Relaxed structures from a DFT study of an ordered monolayer of the carboxylic acid C7H6O2 (R-COOH → RCOO* + ½ H2, R = phenyl) on bare Cu(111)

They can include metastable forms, forms that only their symmetry keeps from distorting, and reference structures, such as a clean host or a free molecule. Many lattices were held, and may come from another functional. Learned potentials proposed many of the starting structures, and made any amorphous part.

A slab (14 C, 28 Cu, 10 H and 4 O atoms), relaxed in rev-vdW-DF2 with the first 14 atoms held:
56
Lattice="5.035 4.3604 0 -6.2938 2.1802 0 0 0 30" pbc="T T F"
Cu -2.518 1.453 1
Cu 0 1.453 1
Cu -3.776 3.634 1
Cu -1.259 3.634 1
Cu 1.259 3.634 1
Cu 3.776 3.634 1
Cu 0 5.814 1
Cu -1.259 0.727 3.055
Cu -5.035 2.907 3.055
Cu -2.518 2.907 3.055
Cu 0 2.907 3.055
Cu 2.517 2.907 3.055
Cu -1.259 5.087 3.055
Cu 1.259 5.087 3.055
Cu 1.265 2.147 5.123
Cu 2.519 4.348 5.121
Cu -1.253 6.512 5.113
Cu -3.771 2.154 5.183
Cu -1.251 2.154 5.186
Cu -2.509 4.304 5.163
Cu -0.021 4.342 5.187
Cu 3.782 3.584 7.128
Cu 0.019 1.386 7.187
Cu -3.743 3.648 7.238
Cu 1.268 3.598 7.154
Cu -2.518 1.386 7.252
Cu -0.004 5.774 7.259
Cu -1.209 3.573 7.371
O -5.734 2.478 8.998
O -2.483 1.378 9.22
O -4.035 3.953 9.222
O -1.097 3.173 9.36
C -4.933 3.203 9.72
C -1.809 2.245 9.88
H -1.451 5.876 11.114
C -5.077 3.14 11.188
H 1.761 4.857 11.293
C -1.889 2.143 11.368
H 2.603 2.576 11.524
H -0.518 3.763 11.721
C -5.921 2.185 11.769
C -2.715 1.168 11.949
C 1.948 1.842 11.999
C -1.165 3.017 12.187
C -6.022 2.106 13.154
C -2.818 1.077 13.333
C 1.836 1.761 13.381
C -1.27 2.917 13.572
H -1.649 5.726 13.608
H 1.56 4.686 13.778
H 2.409 2.44 14.017
C -5.292 2.981 13.959
C -2.097 1.952 14.148
H -0.692 3.591 14.211
H -5.377 2.918 15.048
H -2.18 1.881 15.236

A slab (14 C, 28 Cu, 10 H and 4 O atoms), relaxed in rev-vdW-DF2 with the first 14 atoms held:
56
Lattice="5.035 4.3604 0 -6.2938 2.1802 0 0 0 30" pbc="T T F"
Cu -2.518 1.453 1
Cu 0 1.453 1
Cu -3.776 3.634 1
Cu -1.259 3.634 1
Cu 1.259 3.634 1
Cu 3.776 3.634 1
Cu 0 5.814 1
Cu -1.259 0.727 3.055
Cu -5.035 2.907 3.055
Cu -2.518 2.907 3.055
Cu 0 2.907 3.055
Cu 2.517 2.907 3.055
Cu -1.259 5.087 3.055
Cu 1.259 5.087 3.055
Cu -3.764 2.151 5.12
Cu 1.256 2.163 5.149
Cu -2.501 4.335 5.115
Cu -1.253 6.53 5.123
Cu -1.257 2.149 5.202
Cu 0.007 4.307 5.18
Cu 2.5 4.349 5.189
Cu -3.754 3.601 7.127
Cu 0.019 5.779 7.15
Cu 0.016 1.384 7.247
Cu 3.792 3.609 7.152
Cu -2.533 1.438 7.313
Cu -1.244 3.645 7.259
Cu 1.3 3.575 7.336
O 0.225 1.269 9.205
O -2.9 1.973 9.223
O -1.523 3.779 9.213
O 1.567 3.099 9.281
C 0.913 2.147 9.835
C -2.245 2.907 9.812
H -0.463 0.4 11.341
C 0.923 2.048 11.32
C -2.302 2.977 11.294
H -0.915 4.621 11.402
H -3.704 1.354 11.455
H 2.316 3.667 11.572
C 0.126 1.084 11.956
C -3.095 2.071 12.01
C -1.526 3.923 11.979
C 1.689 2.936 12.085
C 0.08 1.028 13.345
C -3.092 2.098 13.401
C -1.523 3.939 13.369
C 1.643 2.868 13.475
H -0.56 0.293 13.836
H -0.9 4.66 13.903
H -3.717 1.397 13.959
C 0.834 1.923 14.106
C -2.302 3.025 14.082
H 2.25 3.553 14.072
H 0.796 1.879 15.198
H -2.294 3.038 15.175

A slab (14 C, 28 Cu, 10 H and 4 O atoms), relaxed in rev-vdW-DF2 with the first 14 atoms held:
56
Lattice="5.035 4.3604 0 -6.2938 2.1802 0 0 0 30" pbc="T T F"
Cu -2.518 1.453 1
Cu 0 1.453 1
Cu -3.776 3.634 1
Cu -1.259 3.634 1
Cu 1.259 3.634 1
Cu 3.776 3.634 1
Cu 0 5.814 1
Cu -1.259 0.727 3.055
Cu -5.035 2.907 3.055
Cu -2.518 2.907 3.055
Cu 0 2.907 3.055
Cu 2.517 2.907 3.055
Cu -1.259 5.087 3.055
Cu 1.259 5.087 3.055
Cu -1.263 2.147 5.137
Cu 1.254 2.153 5.117
Cu 0.008 4.349 5.12
Cu -2.519 4.35 5.114
Cu -3.77 2.13 5.185
Cu 2.548 4.351 5.196
Cu -1.248 6.518 5.201
Cu -3.775 3.604 7.149
Cu -1.263 3.619 7.113
Cu 0.026 1.454 7.22
Cu 1.26 3.62 7.16
Cu 3.75 3.573 7.288
Cu 0.007 5.763 7.3
Cu -2.5 1.45 7.355
O 0.034 1.962 9.129
O -2.228 1.849 9.318
O -2.46 5.451 9.251
O -0.188 5.524 9.257
C -1.059 1.993 9.808
C -1.324 5.503 9.843
H 0.939 3.296 11.042
C -0.904 2.199 11.271
C -1.329 5.565 11.327
H -4.532 2.325 11.384
H -3.183 4.483 11.53
H -2.696 1.116 11.762
C 0.216 2.889 11.756
C -5.319 1.864 11.985
C -2.373 4.989 12.062
C -1.846 1.671 12.161
C 0.376 3.067 13.126
C -5.317 1.943 13.374
C -1.66 1.826 13.532
H 1.23 3.634 13.501
C -2.345 5.042 13.452
H -4.517 2.482 13.885
C -0.557 2.531 14.015
H -3.137 4.561 14.03
C -1.306 5.703 14.109
H -2.376 1.385 14.231
H -0.422 2.663 15.092
H -1.297 5.755 15.201

A slab (14 C, 32 Cu, 10 H and 4 O atoms), relaxed in rev-vdW-DF2 with the first 16 atoms held:
60
Lattice="0 8.7209 0 -5.035 0 0 0 0 30" pbc="T T F"
Cu -2.518 1.453 1
Cu 0 1.453 1
Cu -3.776 3.634 1
Cu -1.259 3.634 1
Cu -2.518 5.814 1
Cu 0 5.814 1
Cu -3.776 7.994 1
Cu -1.259 7.994 1
Cu -3.776 0.727 3.055
Cu -1.259 0.727 3.055
Cu -2.518 2.907 3.055
Cu 0 2.907 3.055
Cu -3.776 5.087 3.055
Cu -1.259 5.087 3.055
Cu -2.518 7.267 3.055
Cu 0 7.267 3.055
Cu -1.249 2.159 5.133
Cu -2.517 4.337 5.119
Cu -3.782 6.52 5.134
Cu -2.515 8.697 5.118
Cu -3.797 2.175 5.18
Cu -5.015 4.359 5.162
Cu -1.234 6.536 5.179
Cu -0.017 8.719 5.163
Cu -2.513 1.419 7.138
Cu -1.237 3.597 7.146
Cu -2.514 5.78 7.138
Cu -3.789 7.958 7.146
Cu -5.026 1.423 7.313
Cu -3.731 3.604 7.279
Cu 0 5.784 7.311
Cu -1.294 7.965 7.276
O -3.419 3.91 9.224
O -1.607 8.268 9.22
O -0.133 1.273 9.291
O -4.889 5.64 9.29
C -0.933 0.44 9.845
C -4.095 4.803 9.846
C -1.095 0.516 11.324
C -3.945 4.875 11.327
H -2.289 3.488 11.385
H -2.752 7.85 11.372
H -4.507 1.915 11.558
H -0.536 6.273 11.552
C -2.957 4.12 11.977
C -2.09 8.485 11.967
C -0.243 1.34 12.074
C -4.805 5.695 12.073
C -2.835 4.186 13.364
C -2.226 8.557 13.352
C -0.377 1.4 13.46
C -4.685 5.749 13.46
H -3.009 7.978 13.845
H -2.058 3.604 13.863
H -4.736 2.036 14.038
H -0.333 6.382 14.034
C -1.369 0.651 14.099
C -3.7 4.996 14.106
H -1.479 0.704 15.186
H -3.603 5.041 15.195

A slab (14 C, 32 Cu, 10 H and 4 O atoms), relaxed in rev-vdW-DF2 with the first 16 atoms held:
60
Lattice="0 8.7209 0 -5.035 0 0 0 0 30" pbc="T T F"
Cu -2.518 1.453 1
Cu 0 1.453 1
Cu -3.776 3.634 1
Cu -1.259 3.634 1
Cu -2.518 5.814 1
Cu 0 5.814 1
Cu -3.776 7.994 1
Cu -1.259 7.994 1
Cu -3.776 0.727 3.055
Cu -1.259 0.727 3.055
Cu -2.518 2.907 3.055
Cu 0 2.907 3.055
Cu -3.776 5.087 3.055
Cu -1.259 5.087 3.055
Cu -2.518 7.267 3.055
Cu 0 7.267 3.055
Cu -3.788 2.16 5.129
Cu -2.526 4.35 5.112
Cu -1.255 6.519 5.145
Cu -2.52 8.699 5.12
Cu -1.243 2.174 5.166
Cu -0.015 4.369 5.151
Cu -3.782 6.536 5.207
Cu -5.016 8.718 5.161
Cu -2.531 1.43 7.14
Cu -3.823 3.584 7.133
Cu -1.249 7.966 7.14
Cu -1.301 3.599 7.216
Cu -2.517 5.767 7.207
Cu -0.027 1.435 7.316
Cu -5.022 5.804 7.301
Cu -3.739 7.984 7.29
O -2.041 4.494 8.975
O -3.5 8.311 9.247
O -4.993 1.3 9.312
O -0.163 5.704 9.316
C -1.165 5.058 9.752
C -4.218 0.448 9.87
H -3.061 3.597 11.02
C -1.368 4.926 11.216
C -4.147 0.446 11.36
H -2.494 7.782 11.424
H -0.756 1.825 11.585
C -2.399 4.116 11.718
H -4.752 6.229 11.688
C -3.194 8.374 12.017
C -0.017 1.214 12.107
C -0.516 5.608 12.097
C -2.565 3.984 13.096
C -3.151 8.348 13.41
C -5.013 1.176 13.5
H -3.363 3.348 13.483
C -0.695 5.483 13.473
H -2.402 7.732 13.913
C -1.717 4.668 13.972
H -0.697 1.765 14.075
C -4.063 0.384 14.153
H -0.028 6.018 14.153
H -1.855 4.567 15.052
H -4.032 0.356 15.246

A slab (14 C, 32 Cu, 10 H and 4 O atoms), relaxed in rev-vdW-DF2 with the first 16 atoms held:
60
Lattice="0 8.7209 0 -5.035 0 0 0 0 30" pbc="T T F"
Cu -2.518 1.453 1
Cu 0 1.453 1
Cu -3.776 3.634 1
Cu -1.259 3.634 1
Cu -2.518 5.814 1
Cu 0 5.814 1
Cu -3.776 7.994 1
Cu -1.259 7.994 1
Cu -3.776 0.727 3.055
Cu -1.259 0.727 3.055
Cu -2.518 2.907 3.055
Cu 0 2.907 3.055
Cu -3.776 5.087 3.055
Cu -1.259 5.087 3.055
Cu -2.518 7.267 3.055
Cu 0 7.267 3.055
Cu -2.534 0.005 5.146
Cu -3.77 2.157 5.141
Cu -5.028 4.351 5.114
Cu -2.501 4.366 5.146
Cu -1.265 6.517 5.141
Cu -0.008 8.712 5.114
Cu -1.254 2.169 5.193
Cu -3.78 6.53 5.192
Cu -3.735 3.604 7.126
Cu -1.302 7.963 7.126
Cu -5.013 1.425 7.227
Cu -1.217 3.619 7.218
Cu -0.024 5.786 7.226
Cu -3.82 7.978 7.217
Cu -2.478 1.462 7.297
Cu -2.559 5.823 7.296
O -4.517 0.229 8.998
O -0.533 4.577 9.002
O -2.605 1.391 9.33
O -2.438 5.752 9.327
C -3.589 0.716 9.765
C -1.46 5.07 9.766
H -4.688 3.487 11.001
H -0.367 7.854 10.994
C -3.698 0.438 11.221
C -1.359 4.791 11.222
H -2.011 1.685 11.724
C -0.366 3.925 11.705
H -3.049 6.038 11.718
C -4.695 8.295 11.7
C -2.784 1.02 12.112
C -2.278 5.37 12.11
C -0.303 3.631 13.066
C -4.769 8.009 13.062
H -4.57 2.947 13.435
H -0.506 7.328 13.429
C -2.871 0.741 13.475
C -2.203 5.083 13.471
C -1.22 4.21 13.949
C -3.86 8.593 13.95
H -2.156 1.195 14.165
H -2.924 5.533 14.158
H -1.169 3.976 15.016
H -3.921 8.371 15.019

A slab (7 C, 20 Cu, 5 H and 2 O atoms), relaxed in rev-vdW-DF2 with the first 10 atoms held:
34
Lattice="-5.035 4.3604 0 -3.7763 -2.1802 0 0 0 30" pbc="T T F"
Cu -3.776 -0.727 1
Cu -1.259 -0.727 1
Cu -7.552 1.453 1
Cu -5.035 1.453 1
Cu -2.518 1.453 1
Cu -2.518 -1.453 3.055
Cu -6.294 0.727 3.055
Cu -3.776 0.727 3.055
Cu -1.259 0.727 3.055
Cu -5.035 2.907 3.055
Cu -2.533 -0.034 5.131
Cu -3.796 2.15 5.132
Cu -5.024 -0.015 5.172
Cu -0.009 0.001 5.153
Cu -6.28 2.141 5.151
Cu -2.532 1.415 7.134
Cu -7.571 1.407 7.169
Cu -6.316 3.595 7.169
Cu -3.792 -0.792 7.331
Cu -5.074 1.426 7.331
O -3.582 -0.499 9.289
O -4.745 1.45 9.295
C -3.965 0.593 9.843
C -3.408 0.92 11.185
H -2.241 -0.89 11.297
H -4.428 2.817 11.296
C -2.497 0.047 11.799
C -3.733 2.14 11.798
C -1.918 0.394 13.018
C -3.149 2.481 13.017
H -1.198 -0.281 13.49
H -7.167 1.257 13.488
C -2.242 1.61 13.628
H -5.548 -0.293 14.574

A slab (7 C, 20 Cu, 5 H and 2 O atoms), relaxed in rev-vdW-DF2 with the first 10 atoms held:
34
Lattice="-5.035 4.3604 0 -3.7763 -2.1802 0 0 0 30" pbc="T T F"
Cu -3.776 -0.727 1
Cu -1.259 -0.727 1
Cu -7.552 1.453 1
Cu -5.035 1.453 1
Cu -2.518 1.453 1
Cu -2.518 -1.453 3.055
Cu -6.294 0.727 3.055
Cu -3.776 0.727 3.055
Cu -1.259 0.727 3.055
Cu -5.035 2.907 3.055
Cu -3.764 2.147 5.127
Cu -6.293 2.156 5.111
Cu -5.037 4.355 5.148
Cu -5.039 -0.05 5.193
Cu -2.538 -0.016 5.173
Cu -7.541 1.428 7.173
Cu -5.046 1.451 7.166
Cu -6.276 3.581 7.173
Cu -3.762 -0.782 7.318
Cu -2.531 1.438 7.296
O -2.938 1.488 9.243
O -3.579 -0.687 9.302
C -3.308 0.429 9.864
C -3.441 0.517 11.345
H -3.272 2.666 11.369
H -3.644 -1.614 11.597
C -3.409 1.769 11.977
C -3.603 -0.649 12.107
C -3.543 1.851 13.362
C -3.717 -0.562 13.493
H -3.514 2.827 13.852
H -3.848 -1.471 14.086
C -3.691 0.687 14.121
H -3.788 0.753 15.208

A slab (7 C, 20 Cu, 5 H and 2 O atoms), relaxed in rev-vdW-DF2 with the first 10 atoms held:
34
Lattice="-5.035 4.3604 0 -3.7763 -2.1802 0 0 0 30" pbc="T T F"
Cu -3.776 -0.727 1
Cu -1.259 -0.727 1
Cu -7.552 1.453 1
Cu -5.035 1.453 1
Cu -2.518 1.453 1
Cu -2.518 -1.453 3.055
Cu -6.294 0.727 3.055
Cu -3.776 0.727 3.055
Cu -1.259 0.727 3.055
Cu -5.035 2.907 3.055
Cu -5.041 -0.007 5.143
Cu -2.52 -0.025 5.112
Cu -5.027 4.325 5.131
Cu -6.303 2.13 5.195
Cu -3.801 2.165 5.169
Cu -3.774 -0.755 7.172
Cu -1.277 -0.732 7.175
Cu -2.506 1.4 7.167
Cu -7.577 1.439 7.303
Cu -5.029 1.397 7.306
O -7.876 1.422 9.272
O -4.708 1.417 9.269
C -4.39 2.505 9.866
C -4.354 2.491 11.354
H -4.552 0.348 11.476
H -7.922 2.452 11.512
C -4.442 1.273 12.045
C -8.005 1.514 12.066
C -4.396 1.261 13.437
C -7.977 1.496 13.459
H -4.471 0.311 13.973
H -7.874 2.433 14.011
C -4.281 2.461 14.145
H -4.251 2.448 15.238
